Relaxed structures: MoTe2 on ZrSSe

In the stack, the two sheets are strained by up to about 3% to share a cell.

The stack (Mo13S12Se12Te26Zr12), relaxed in r2SCAN+rVV10:
75
Lattice="12.8565 0 0 -6.4282 11.1341 0 0 0 24.2318" pbc="T T F"
S 2.143 -0.001 6.989
S 8.572 0.001 6.989
S -1.071 1.856 6.989
S 5.357 1.856 6.989
S 2.144 3.71 6.989
S 8.57 3.71 6.989
S -1.071 5.566 6.989
S 5.358 5.567 6.989
S 2.143 7.424 6.989
S 8.569 7.423 6.989
S -1.073 9.278 6.989
S 5.357 9.279 6.989
Zr 0 0 8.39
Zr 6.429 0 8.388
Zr 3.213 1.856 8.388
Zr 9.643 1.856 8.387
Zr -0.001 3.712 8.388
Zr 6.428 3.711 8.386
Zr -3.214 5.568 8.388
Zr 3.213 5.567 8.389
Zr 0 7.423 8.388
Zr 6.428 7.423 8.388
Zr -3.214 9.279 8.389
Zr 3.215 9.277 8.388
Se 4.284 -0.001 10.02
Se 10.713 0.001 10.02
Se 1.075 1.854 10.018
Se 7.498 1.856 10.022
Se -2.141 3.708 10.017
Se 4.289 3.714 10.017
Se 1.074 5.567 10.006
Se 7.501 5.567 10.021
Se -2.145 7.419 10.013
Se 4.286 7.427 10.014
Se -5.358 9.279 10.022
Se 1.067 9.28 10.012
Te 5.753 0.457 13.646
Te 9.211 1.313 13.645
Te -0.189 2.17 13.648
Te 3.274 3.022 13.648
Te 6.738 3.88 13.644
Te -2.66 4.741 13.649
Te 7.728 7.307 13.645
Te 5.256 9.874 13.645
Te -4.14 10.735 13.643
Te 0.802 5.594 13.659
Te 4.266 6.445 13.651
Te -1.665 8.168 13.652
Te 1.798 9.019 13.654
Mo 0.31 0.17 15.434
Mo 3.772 1.026 15.435
Mo 7.233 1.883 15.436
Mo 10.693 2.74 15.436
Mo 1.298 3.595 15.437
Mo 4.76 4.45 15.437
Mo 8.221 5.309 15.436
Mo -1.175 6.166 15.438
Mo 2.289 7.021 15.438
Mo 5.749 7.878 15.435
Mo -3.646 8.735 15.435
Mo -0.183 9.592 15.437
Mo 3.278 10.448 15.436
Te 5.749 0.455 17.223
Te 9.211 1.312 17.223
Te -0.185 2.168 17.223
Te 3.277 3.025 17.223
Te 6.738 3.881 17.223
Te -2.657 4.738 17.223
Te 0.804 5.594 17.224
Te 4.266 6.451 17.223
Te 7.727 7.307 17.223
Te -1.668 8.164 17.223
Te 1.794 9.02 17.223
Te 5.255 9.877 17.223
Te -4.14 10.733 17.223
